Relaxed structures from a DFT study of an O vacancy near the interface of HfO2/SiO2 on Si(001)

They can include metastable forms and reference structures, such as a clean host or a free molecule. Learned potentials proposed many of the starting structures, and made any amorphous part.

A periodic cell (H4Hf33O129Si122), relaxed in r2SCAN:
288
Lattice="10.8885 0 0 0 10.8885 0 1.0762 -0.3654 37.9438" pbc="T T T"
O 2.848 2.695 0.13
O 8.308 8.083 0.191
Si 4.024 3.822 0.28
Si 9.452 9.238 0.258
Si 1.578 1.705 0.394
Si 1.989 7.012 0.355
Si 4.09 9.354 0.416
Si 7.188 6.943 0.482
Si 7.497 1.766 0.55
Si 9.165 3.543 0.598
Si 0.225 8.103 1.532
Si 2.802 0.015 1.601
Si 5.657 2.735 1.644
Si 3.005 5.423 1.707
Si 5.615 8.153 1.738
Si 8.46 10.87 1.702
Si 0.084 2.72 1.842
Si 8.284 5.346 1.787
Si 4.25 1.333 2.968
Si 9.764 6.749 2.989
Si 1.51 9.486 2.989
Si 7.015 9.529 3.041
Si 1.542 4.112 3.063
Si 4.32 6.757 3.12
Si 9.762 1.25 3.184
Si 6.907 4.057 3.152
Si 5.602 -0.026 4.379
Si 2.904 2.687 4.373
Si 8.324 2.654 4.436
Si 0.187 5.437 4.435
Si 2.887 8.138 4.38
Si 8.379 8.115 4.365
Si 5.616 5.413 4.529
Si 0.228 10.782 4.486
Si 1.578 1.314 5.784
Si 6.954 1.306 5.78
Si 4.226 4.024 5.804
Si 9.707 4.035 5.774
Si 1.541 6.79 5.779
Si 7.03 6.78 5.801
Si 9.708 9.441 5.795
Si 4.258 9.486 5.761
Si 8.329 -0.067 7.115
Si 5.608 2.666 7.143
Si 11.07 2.663 7.133
Si 2.875 5.408 7.136
Si 5.627 8.127 7.138
Si 2.917 -0.046 7.16
Si 8.36 5.386 7.163
Si 11.062 8.096 7.165
Si 4.279 1.312 8.527
Si 9.682 1.294 8.482
Si 1.528 4.045 8.498
Si 6.972 4.014 8.507
Si 4.258 6.741 8.496
Si 9.713 6.738 8.54
Si 1.535 9.463 8.506
Si 6.993 9.479 8.508
Si 11.019 -0.088 9.84
Si 2.917 2.71 9.848
Si 5.653 -0.047 9.874
Si 8.316 2.633 9.87
Si 5.607 5.368 9.866
Si 11.055 5.361 9.895
Si 2.906 8.102 9.865
Si 8.329 8.1 9.88
Si 1.52 1.312 11.094
Si 9.656 3.999 11.23
Si 1.542 6.731 11.23
Si 6.954 6.728 11.225
Si 4.311 9.458 11.201
Si 6.979 1.287 11.3
Si 4.282 4.023 11.288
Si 9.663 9.461 11.269
Si 2.924 0.006 12.411
Si 11.039 2.58 12.49
Si 2.922 5.42 12.623
Si 8.279 5.362 12.597
Si 5.637 8.09 12.623
Si 11.05 8.079 12.579
Si 8.278 -0.119 12.698
Si 5.634 2.65 12.692
Si 1.621 9.505 13.73
Si 1.518 3.96 13.793
Si 9.661 6.726 13.938
Si 4.228 1.226 13.957
Si 9.721 1.236 13.951
Si 4.228 6.817 14.046
Si 6.964 4.032 14.091
Si 6.94 9.394 14.142
Si 0.492 0.063 15.144
Si 10.891 5.123 15.092
Si 2.584 2.395 15.154
Si 3.242 8.662 15.188
Si 5.042 10.302 15.244
Si 8.695 2.88 15.25
Si 5.778 5.673 15.382
Si 8.152 7.766 15.448
O 1.484 1.275 15.589
O 9.817 4.005 15.701
O 6.981 6.689 15.844
H 0.789 5.801 16.144
O 8.183 2.123 16.612
O 3.011 3.005 16.599
O 2.446 8.487 16.646
O 11.175 10.134 16.557
H 5.319 10.714 16.651
O 4.973 5.299 16.762
O 8.864 8.124 16.895
Si 1.288 9.251 17.496
O 6.435 3.519 17.88
O 9.918 5.911 17.877
O 1.006 4.059 18.008
Si 7.835 2.725 18.078
Si 2.432 3.257 18.093
Si 9.729 7.495 18.12
Si 5.22 4.546 18.175
O 11.186 8.2 18.233
O 9.186 3.509 18.553
Si 10.45 4.557 18.62
O 2.056 10.165 18.602
O 3.769 3.995 18.733
O 2.057 1.892 18.885
O 7.402 1.603 19.137
O 5.881 5.524 19.296
O 8.953 7.736 19.554
Si 1.824 0.491 19.674
O 6.616 10.082 19.932
O 9.211 0.047 19.989
O 10.749 4.922 20.145
Si 7.637 0.449 20.218
Si 10.634 -0.144 20.706
Si 6.428 5.308 20.81
O 2.81 0.502 20.957
Si 9.251 8.087 21.1
O 7.903 4.766 21.157
O 10.544 9.087 21.154
O 6.42 6.825 21.435
Hf 6.014 8.921 21.382
O 5.359 4.273 21.499
O 7.45 0.91 21.745
O 3.28 5.85 21.664
Hf 9.865 4.606 21.844
O 4.139 8.34 21.84
O 7.989 8.736 21.96
O 10.247 2.75 22.141
O 9.507 6.822 22.093
O 2.939 3.206 22.177
Si 3.939 4.467 22.209
O 1.552 7.81 22.172
O 10.818 0.221 22.285
Si 3.025 7.284 22.363
O 5.288 10.456 22.592
Hf 3.234 1.102 22.814
O 11.437 5.082 23.148
Hf 0.733 9.326 23.217
Hf 7.683 6.741 23.265
O 2.553 10.013 23.391
Hf 6.641 0.911 23.579
O 5.002 2.082 23.585
O 1.625 1.826 23.678
Hf 10.423 1.676 23.774
O 6.547 5.152 23.797
O 3.872 4.713 23.855
O 8.935 5 23.918
O 5.941 7.746 23.932
O 8.395 2.096 24.016
O 3.393 7.317 24.036
Hf 1.861 3.884 24.125
Hf 4.475 9.292 24.158
O 10.699 -0.225 24.701
O 11.51 7.917 24.696
Hf 10.492 6.123 24.754
O 8.759 7.551 24.769
Hf 5.101 6.04 24.947
O 6.305 10.208 24.87
O 3.798 0.427 25.032
Hf 7.561 3.72 24.983
O 11.029 3.175 25.175
O 1.425 5.552 25.52
O 6.622 1.732 25.588
Hf 4.6 2.306 25.725
O 2.752 3.088 25.842
O 5.644 4.114 25.872
Hf 2.217 7.384 26.029
O 3.781 8.865 26.049
O 6.726 6.38 26.307
O 3.83 6.111 26.489
O 8.656 9.86 26.525
O 9.797 6.074 26.612
Hf 10.582 10.54 26.728
Hf 6.874 -0.159 26.764
O 1.509 0.879 26.824
Hf 8.333 7.676 26.776
O 8.032 3.841 26.886
O 1.326 9.207 26.865
Hf 3.059 10.565 26.915
O 9.974 1.562 27.016
Hf 0.954 2.817 27.089
O 4.722 0.967 27.349
O 6.537 8.895 27.551
Hf 6.541 4.997 27.859
O 9.997 8.001 28.03
O 2.007 6.99 28.073
O 7.314 1.199 28.202
O 10.425 4.001 28.185
O 2.274 3.843 28.281
Hf 8.916 2.581 28.37
O 4.942 3.721 28.378
Hf 3.41 5.525 28.468
O 8.033 6.25 28.54
Hf 9.966 5.931 28.753
O 5.249 6.446 28.838
O 10.652 10.408 28.838
O 2.798 9.816 28.864
Hf 0.85 8.591 28.963
Hf 5.629 1.952 29.184
O 0.929 1.938 29.33
O 7.316 3.542 29.386
Hf 5.787 8.386 29.371
O 5.445 10.555 29.646
O 3.756 1.582 29.877
O 11.102 6.996 30.103
Hf 2.364 3.025 30.171
O 9.295 1.954 30.262
O 2.938 5.157 30.351
O 7.391 8.244 30.36
Hf 3.65 10.439 30.515
Hf 10.913 0.55 30.555
O 9.545 4.729 30.732
O 4.432 8.539 30.878
O 0.915 9.423 30.872
O 5.862 2.57 31.222
Hf 7.94 3.3 31.38
O 1.959 0.912 31.577
O 1.067 3.755 31.627
Si 10.586 4.561 31.948
Si 7.718 8.452 31.928
O 3.506 3.429 32.056
O 7.084 4.981 32.064
Hf 11.171 7.925 32.124
O 9.889 0.144 32.246
O 2.405 7.266 32.233
O 9.18 7.893 32.19
O 7.467 10.003 32.284
Hf 2.523 5.236 32.43
Si 4.836 2.65 32.494
O 7.814 1.757 32.609
O 11.243 5.871 32.614
O 3.211 9.884 32.685
O 4.266 1.158 32.847
O 6.512 7.641 32.754
Si 8.418 0.295 32.892
O 4.731 5.994 32.919
Hf 4.059 8.002 32.944
Si 2.747 0.523 32.968
O 9.774 3.636 33.05
Si 6.379 5.987 33.078
O 5.436 3.35 33.841
O 11.191 8.752 33.93
O 1.919 0.816 34.286
O 2.446 5.224 34.39
O 8.275 0.098 34.515
O 7.177 5.867 34.497
Si 9.984 3.467 34.712
O 3.416 7.641 34.802
O 11.507 2.914 35.062
O 8.79 2.536 35.24
O 9.25 7.484 35.238
O 3.485 2.553 35.321
O 9.634 4.937 35.272
Si 1.95 1.979 35.427
Si 5.111 2.811 35.362
Si 2.443 6.47 35.418
Si 10.75 8.151 35.352
Si 7.815 1.263 35.533
O 6.201 1.586 35.493
Si 8.476 6.078 35.462
O 11.823 6.994 35.708
O 5.431 3.795 36.627
O 10.796 9.214 36.613
O 1.849 1.269 36.883
O 2.858 5.878 36.879
O 8.152 0.784 37.031
O 7.848 5.988 36.959
H 10.725 3.6 37.212
H 5.823 9.562 37.153
O 4.085 7.854 37.882

A periodic cell (H4Hf33O129Si122, charge +2), relaxed in r2SCAN:
288
Lattice="10.8885 0 0 0 10.8885 0 1.0762 -0.3654 37.9438" pbc="T T T"
O 2.872 2.734 0.077
O 8.332 8.114 0.141
Si 4.05 3.856 0.265
Si 9.472 9.272 0.258
Si 1.619 1.729 0.38
Si 2.016 7.052 0.382
Si 4.112 9.387 0.395
Si 7.219 6.971 0.462
Si 7.526 1.802 0.58
Si 9.192 3.577 0.586
Si 0.248 8.149 1.534
Si 2.84 0.053 1.591
Si 5.679 2.783 1.641
Si 8.492 0.016 1.71
Si 3.044 5.458 1.707
Si 5.645 8.19 1.71
Si 0.121 2.759 1.815
Si 8.319 5.389 1.771
Si 4.274 1.38 2.961
Si 1.567 4.153 3.049
Si 9.787 6.795 2.983
Si 1.538 9.538 2.98
Si 7.036 9.567 3.03
Si 6.934 4.111 3.138
Si 4.356 6.806 3.108
Si 9.8 1.3 3.172
Si 5.63 0.025 4.364
Si 2.93 2.737 4.362
Si 8.356 2.709 4.414
Si 0.217 5.487 4.419
Si 2.919 8.19 4.362
Si 8.404 8.165 4.355
Si 5.652 5.468 4.519
Si 0.263 10.839 4.478
Si 4.283 9.544 5.746
Si 1.607 1.373 5.776
Si 6.984 1.367 5.757
Si 4.252 4.083 5.785
Si 9.732 4.093 5.756
Si 1.569 6.848 5.759
Si 7.058 6.838 5.793
Si 9.735 9.501 5.777
Si 2.948 0.015 7.146
Si 8.358 0.001 7.092
Si 0.208 2.728 7.114
Si 5.636 2.728 7.12
Si 8.39 5.448 7.149
Si 2.906 5.474 7.114
Si 0.204 8.16 7.144
Si 5.656 8.191 7.121
Si 4.311 1.378 8.508
Si 9.708 1.363 8.46
Si 1.554 4.118 8.47
Si 6.992 4.083 8.485
Si 4.283 6.812 8.477
Si 9.74 6.81 8.52
Si 1.563 9.529 8.489
Si 7.018 9.553 8.482
Si 11.045 -0.018 9.817
Si 8.336 2.704 9.841
Si 2.944 2.785 9.813
Si 5.633 5.447 9.845
Si 5.682 0.019 9.858
Si 11.09 5.442 9.868
Si 2.938 8.176 9.851
Si 8.357 8.185 9.852
Si 1.551 1.388 11.059
Si 9.673 4.087 11.181
Si 1.569 6.814 11.214
Si 6.972 6.831 11.194
Si 4.339 9.531 11.195
Si 7.011 1.355 11.276
Si 4.295 4.104 11.254
Si 9.689 9.539 11.251
Si 2.949 0.09 12.391
Si 11.053 2.664 12.425
Si 8.319 5.479 12.539
Si 5.652 2.729 12.635
Si 2.946 5.503 12.606
Si 5.665 8.171 12.632
Si 11.082 8.168 12.564
Si 8.31 -0.044 12.688
Si 1.504 4.047 13.736
Si 1.643 9.601 13.726
Si 4.259 1.318 13.926
Si 9.763 1.335 13.908
Si 9.694 6.821 13.923
Si 6.982 4.148 13.976
Si 4.24 6.894 14.055
Si 6.98 9.479 14.157
Si 0.524 0.175 15.136
Si 2.586 2.491 15.066
Si 8.688 3.005 15.117
Si 10.891 5.196 15.075
Si 3.27 8.766 15.181
Si 5.068 10.4 15.23
Si 5.825 5.736 15.338
Si 8.191 7.83 15.46
O 1.55 1.352 15.639
O 9.794 4.098 15.688
O 7.016 6.751 15.818
H 0.747 5.835 16.189
O 8.04 2.243 16.413
O 3.006 3.258 16.459
H 5.309 -0.075 16.649
O 11.155 10.226 16.554
O 2.485 8.643 16.678
O 5.115 5.308 16.76
O 8.875 8.084 16.959
Si 1.224 9.284 17.453
Si 7.788 2.654 17.94
Si 2.469 3.436 17.953
O 6.357 3.405 18.053
O 0.969 4.04 18.068
O 9.916 5.904 18.131
Si 5.253 4.576 18.178
Si 9.73 7.508 18.204
O 11.204 8.191 18.205
O 9.131 3.424 18.459
O 2.319 1.942 18.653
O 3.74 4.147 18.686
Si 10.381 4.452 18.678
O 1.886 10.194 18.697
O 7.52 1.303 18.765
Si 2.367 0.597 19.422
O 5.876 5.505 19.36
O 9.003 7.854 19.646
O 6.631 10.036 19.952
Si 7.433 0.551 20.16
O 10.623 4.507 20.274
O 9.028 0.436 20.62
O 2.901 0.57 20.876
Si 6.318 5.141 20.882
O 7.766 4.494 21.176
Si 9.163 8.033 21.243
Hf 5.918 8.709 21.215
O 6.784 1.333 21.425
O 5.181 4.128 21.502
O 4.036 8.195 21.543
O 6.322 6.639 21.552
O 3.142 5.751 21.718
O 10.241 9.066 21.726
Hf 9.652 4.487 21.93
Si 9.625 0.879 22.032
O 7.785 8.545 22.041
O 9.297 6.607 22.056
Si 3.785 4.37 22.239
O 1.478 7.724 22.166
O 2.693 3.174 22.276
Si 2.97 7.248 22.299
O 11.119 0.391 22.429
O 9.777 2.489 22.495
O 5.523 10.068 22.638
Hf 2.874 1.065 22.877
O 11.256 4.905 23.229
Hf 0.675 9.259 23.176
O 2.619 9.931 23.232
Hf 6.608 0.798 23.317
O 8.685 0.507 23.361
Hf 7.566 6.801 23.357
O 4.687 1.759 23.467
O 6.368 5.199 23.754
O 3.805 4.62 23.899
O 1.44 1.875 23.971
O 8.814 4.998 23.995
O 3.401 7.329 23.983
O 5.904 7.767 24.219
Hf 4.416 9.343 24.248
Hf 1.789 3.906 24.262
Hf 10.446 1.486 24.505
O 11.51 7.84 24.715
O 6.865 2.204 24.769
Hf 10.463 6.079 24.812
O 8.807 7.517 24.812
O 10.829 10.457 24.876
Hf 4.968 6.027 24.962
O 3.462 0.37 25.089
Hf 7.391 4.058 25.132
O 5.994 10.524 25.117
O 10.982 3.275 25.447
Hf 4.59 2.225 25.517
O 1.448 5.553 25.544
O 2.805 3.006 25.901
O 5.48 4.062 26.002
Hf 2.184 7.414 26.081
O 3.743 8.882 26.141
O 6.866 6.058 26.226
O 8.386 9.787 26.543
O 3.818 6.176 26.565
O 9.74 1.367 26.654
O 9.827 5.999 26.707
Hf 8.312 7.605 26.785
O 1.327 0.839 26.884
O 1.319 9.182 26.916
Hf 10.355 10.236 26.855
O 7.975 3.725 26.999
Hf 2.923 10.6 26.953
Hf 6.527 10.43 27.051
O 4.765 1.065 27.222
Hf 1.044 2.777 27.255
O 6.495 8.472 27.504
O 9.998 8.226 27.809
Hf 6.553 4.925 27.986
O 7.247 1.098 28.131
O 1.983 6.988 28.128
O 10.388 3.812 28.218
Hf 8.882 2.363 28.268
O 2.334 3.831 28.337
Hf 3.393 5.537 28.534
O 4.927 3.755 28.559
O 8.038 6.232 28.601
Hf 9.935 5.723 28.801
O 5.262 6.328 28.923
O 10.59 10.465 28.879
Hf 11.689 8.563 28.991
O 2.632 9.833 28.958
Hf 5.646 2.014 29.135
O 5.398 10.258 29.159
O 1.006 1.914 29.341
O 7.373 3.436 29.374
Hf 5.876 8.202 29.428
O 3.856 1.476 29.853
O 10.977 6.951 30.004
O 9.3 1.858 30.205
Hf 2.451 2.967 30.234
O 2.901 5.128 30.392
O 7.524 8.295 30.363
Hf 3.716 10.354 30.457
Hf 10.94 0.533 30.613
O 9.619 4.625 30.719
O 4.519 8.511 30.876
O 11.687 9.358 30.897
O 5.922 2.482 31.197
Hf 7.997 3.218 31.391
O 2.04 0.857 31.527
O 1.125 3.631 31.671
O 3.598 3.381 32.038
Si 10.651 4.464 31.955
O 7.102 4.917 32.008
Si 7.782 8.409 31.957
O 2.452 7.221 32.235
O 9.212 7.789 32.247
Hf 11.191 7.863 32.189
O 9.939 0.169 32.306
O 7.537 9.953 32.34
Si 4.92 2.583 32.496
Hf 2.597 5.186 32.489
O 7.833 1.703 32.62
O 11.313 5.796 32.561
O 3.25 9.831 32.614
O 6.535 7.577 32.695
O 4.339 1.09 32.816
Si 2.814 0.473 32.941
O 4.761 5.942 32.917
Si 8.462 0.262 32.956
O 9.789 3.579 33.036
Hf 4.096 7.957 32.984
Si 6.422 5.921 33.053
O 5.506 3.307 33.825
O 11.22 8.744 33.929
O 1.976 0.784 34.243
O 2.468 5.214 34.427
O 7.238 5.828 34.452
O 8.309 0.077 34.565
Si 10.015 3.433 34.722
O 3.445 7.617 34.805
O 11.544 2.872 35.016
O 8.804 2.523 35.235
O 9.685 4.926 35.227
O 9.283 7.474 35.207
O 3.522 2.539 35.257
Si 1.995 1.946 35.402
Si 5.148 2.797 35.366
Si 8.522 6.061 35.448
Si 10.767 8.159 35.372
O 6.224 1.563 35.499
Si 2.461 6.462 35.462
Si 7.838 1.252 35.577
O 11.843 6.998 35.696
O 5.462 3.812 36.594
O 10.823 9.24 36.597
O 1.902 1.25 36.853
O 2.875 5.889 36.911
O 7.89 5.986 36.934
O 8.178 0.794 37.066
H 5.828 9.59 37.119
H 10.725 3.611 37.179
O 4.099 7.889 37.858

A periodic cell (H4Hf33O129Si122, charge +2), relaxed in r2SCAN:
288
Lattice="10.8885 0 0 0 10.8885 0 1.0762 -0.3654 37.9438" pbc="T T T"
O 2.834 2.753 0.183
Si 4.026 3.863 0.247
O 8.302 8.134 0.229
Si 9.456 9.274 0.216
Si 1.997 7.045 0.322
Si 1.574 1.744 0.384
Si 4.092 9.405 0.385
Si 7.506 1.806 0.518
Si 7.191 6.973 0.453
Si 9.176 3.595 0.567
Si 0.232 8.146 1.532
Si 2.812 0.063 1.606
Si 5.666 2.782 1.642
Si 8.47 0.03 1.699
Si 3.013 5.47 1.712
Si 5.617 8.203 1.722
Si 0.078 2.773 1.843
Si 8.296 5.387 1.786
Si 4.252 1.39 2.957
Si 1.541 4.166 3.045
Si 9.764 6.803 2.974
Si 1.506 9.541 2.977
Si 7.015 9.582 3.017
Si 6.905 4.113 3.141
Si 4.319 6.821 3.106
Si 9.756 1.308 3.178
Si 5.608 0.036 4.379
Si 2.904 2.746 4.378
Si 8.322 2.719 4.446
Si 0.186 5.494 4.438
Si 2.885 8.203 4.388
Si 8.377 8.174 4.367
Si 5.614 5.474 4.527
Si 0.227 10.843 4.488
Si 1.57 1.381 5.779
Si 6.949 1.373 5.778
Si 4.221 4.094 5.797
Si 9.702 4.105 5.772
Si 7.022 6.846 5.793
Si 1.535 6.855 5.774
Si 9.702 9.51 5.788
Si 4.255 9.559 5.755
Si 8.325 0.005 7.127
Si 11.066 2.736 7.144
Si 2.872 5.48 7.146
Si 5.623 8.2 7.146
Si 2.913 0.028 7.17
Si 5.601 2.74 7.152
Si 8.353 5.46 7.173
Si 11.055 8.169 7.173
Si 4.268 1.394 8.529
Si 9.672 1.375 8.483
Si 1.519 4.125 8.5
Si 6.958 4.097 8.508
Si 4.251 6.823 8.497
Si 9.697 6.822 8.542
Si 1.528 9.541 8.505
Si 6.982 9.556 8.51
Si 5.641 0.033 9.889
Si 11.009 -0.008 9.852
Si 8.303 2.718 9.883
Si 2.908 2.796 9.865
Si 5.598 5.457 9.886
Si 11.05 5.455 9.904
Si 2.9 8.188 9.882
Si 8.315 8.185 9.903
Si 1.512 1.392 11.095
Si 9.637 4.104 11.217
Si 1.531 6.828 11.239
Si 6.928 6.83 11.247
Si 4.299 9.544 11.215
Si 6.965 1.371 11.302
Si 4.263 4.122 11.299
Si 9.652 9.55 11.28
Si 2.907 0.093 12.446
Si 11.021 2.678 12.479
Si 8.277 5.47 12.617
Si 11.045 8.177 12.609
Si 8.264 -0.03 12.717
Si 5.618 2.742 12.695
Si 2.907 5.529 12.653
Si 5.611 8.191 12.676
Si 1.48 4.062 13.773
Si 1.602 9.606 13.769
Si 9.715 1.342 13.926
Si 4.214 1.329 13.967
Si 9.656 6.835 13.963
Si 6.947 4.133 14.064
Si 4.172 6.947 14.101
Si 6.929 9.501 14.178
Si 2.553 2.514 15.148
Si 10.876 5.218 15.121
Si 0.46 0.181 15.185
Si 8.67 2.973 15.236
Si 3.2 8.824 15.303
Si 5.041 10.435 15.289
Si 5.766 5.768 15.378
Si 8.154 7.87 15.505
O 1.479 1.376 15.608
O 9.789 4.096 15.678
O 6.978 6.777 15.785
H 0.776 5.881 16.178
O 8.137 2.175 16.544
O 2.991 3.232 16.521
O 11.067 10.242 16.558
H 5.341 -0.015 16.68
O 5.019 5.388 16.763
O 2.418 8.765 16.76
O 8.8 8.171 16.974
Si 1.152 9.415 17.595
O 6.402 3.521 17.861
O 9.871 5.951 17.918
Si 7.805 2.723 18.048
Si 2.45 3.424 18.049
O 0.977 4.139 17.999
Si 5.246 4.613 18.173
Si 9.677 7.535 18.207
O 11.134 8.235 18.208
O 9.174 3.502 18.487
Si 10.405 4.581 18.628
O 3.759 4.173 18.692
O 2.25 2.016 18.776
O 1.713 10.366 18.758
O 7.409 1.529 19.025
O 5.934 5.538 19.302
O 8.933 7.741 19.643
Si 1.783 0.797 19.735
O 6.86 10.02 19.955
O 9.368 0.347 20.156
Si 7.732 0.495 20.222
O 10.684 4.854 20.175
Si 6.434 5.185 20.815
O 2.87 0.584 20.91
Si 10.63 1.019 20.934
O 7.874 4.51 21.054
Si 9.233 7.98 21.232
Hf 6.089 8.822 21.315
O 5.346 4.143 21.449
O 6.46 6.672 21.486
O 10.44 8.922 21.499
O 3.329 5.755 21.648
O 7.377 1.043 21.686
O 10.221 2.429 21.756
Hf 9.76 4.442 21.824
O 4.228 8.234 21.859
O 9.364 6.572 22.074
O 1.625 7.701 22.104
O 7.925 8.581 22.099
O 2.912 3.139 22.172
Si 3.949 4.363 22.199
O 11.006 0.233 22.323
Si 3.088 7.189 22.343
O 5.422 10.316 22.544
Hf 3.226 1.023 22.811
O 11.341 4.807 23.118
Hf 0.743 9.214 23.082
Hf 7.638 6.646 23.339
O 2.625 9.943 23.281
Hf 6.668 0.837 23.532
O 5.003 1.969 23.559
O 1.634 1.789 23.696
O 6.521 5.016 23.807
Hf 10.484 1.522 23.9
O 3.891 4.602 23.851
O 8.912 4.871 23.928
O 8.482 2.042 23.956
O 3.405 7.211 24.02
O 5.932 7.625 24.025
Hf 4.492 9.196 24.103
Hf 1.892 3.815 24.152
O 11.515 7.821 24.621
Hf 10.484 6.028 24.716
O 10.675 10.608 24.718
O 8.79 7.456 24.783
O 6.285 10.147 24.864
O 3.778 0.346 25.017
Hf 7.563 3.619 24.999
Hf 5.09 5.931 24.971
O 11.055 3.062 25.226
O 1.434 5.476 25.441
O 6.667 1.667 25.529
Hf 4.611 2.21 25.694
O 2.775 2.993 25.867
O 5.643 4.013 25.92
Hf 2.204 7.319 25.983
O 3.764 8.779 26
O 6.75 6.272 26.308
O 3.807 6.031 26.491
O 8.651 9.768 26.513
O 9.842 5.988 26.591
Hf 6.871 -0.244 26.743
O 1.504 0.776 26.831
Hf 8.347 7.588 26.773
O 1.325 9.119 26.839
Hf 10.57 10.427 26.763
O 8.044 3.759 26.899
Hf 3.069 10.48 26.873
O 9.972 1.457 27.024
Hf 0.977 2.713 27.123
O 4.742 0.893 27.323
O 6.537 8.816 27.54
Hf 6.553 4.916 27.879
O 1.978 6.895 28.043
O 10.021 7.938 28.003
O 7.308 1.126 28.183
O 10.436 3.909 28.191
O 2.284 3.781 28.293
Hf 8.919 2.495 28.361
O 4.944 3.668 28.441
Hf 3.418 5.466 28.466
O 8.071 6.167 28.534
Hf 10.003 5.851 28.725
O 5.261 6.388 28.832
O 2.819 9.713 28.829
Hf 0.881 8.511 28.946
O 10.664 10.328 28.854
Hf 5.633 1.874 29.181
O 0.957 1.862 29.337
O 7.331 3.462 29.391
Hf 5.796 8.331 29.364
O 5.433 10.481 29.641
O 3.761 1.504 29.883
O 11.107 6.943 30.102
Hf 2.387 2.967 30.174
O 9.308 1.875 30.265
O 7.41 8.207 30.349
O 2.924 5.12 30.357
Hf 3.625 10.359 30.491
Hf 10.93 0.487 30.56
O 9.566 4.658 30.73
O 4.433 8.47 30.877
O 0.981 9.363 30.861
O 5.889 2.485 31.229
Hf 7.961 3.236 31.369
O 1.977 0.86 31.594
O 1.09 3.69 31.641
Si 10.611 4.505 31.941
Si 7.739 8.407 31.916
O 3.539 3.388 32.044
O 7.102 4.917 32.066
Hf 11.192 7.867 32.093
O 2.421 7.217 32.246
O 9.2 7.848 32.191
O 9.915 0.078 32.262
O 7.486 9.953 32.3
Hf 2.544 5.188 32.421
Si 4.86 2.599 32.489
O 7.851 1.713 32.637
O 11.263 5.818 32.607
O 6.531 7.587 32.737
O 3.246 9.842 32.694
Si 8.442 0.242 32.898
O 4.281 1.133 32.908
O 4.747 5.944 32.925
Hf 4.086 7.958 32.923
Si 2.774 0.477 32.976
O 9.796 3.596 33.059
Si 6.396 5.937 33.062
O 5.455 3.324 33.833
O 11.226 8.71 33.91
O 1.943 0.778 34.301
O 2.451 5.191 34.402
O 8.292 0.06 34.533
O 7.198 5.833 34.492
Si 10 3.442 34.705
O 3.444 7.616 34.807
O 11.521 2.889 35.08
O 9.276 7.463 35.249
O 8.814 2.514 35.267
Si 5.125 2.794 35.341
O 9.652 4.91 35.286
Si 10.778 8.128 35.325
Si 1.965 1.958 35.412
O 3.501 2.534 35.352
Si 8.498 6.055 35.437
Si 2.462 6.454 35.397
Si 7.829 1.244 35.518
O 6.216 1.577 35.516
O 11.851 6.99 35.745
O 5.439 3.797 36.61
O 10.804 9.218 36.585
O 1.855 1.272 36.894
O 2.885 5.878 36.882
O 8.15 0.778 37.039
O 7.869 5.994 36.952
H 5.812 9.616 37.122
H 10.769 3.678 37.205
O 4.078 7.904 37.89
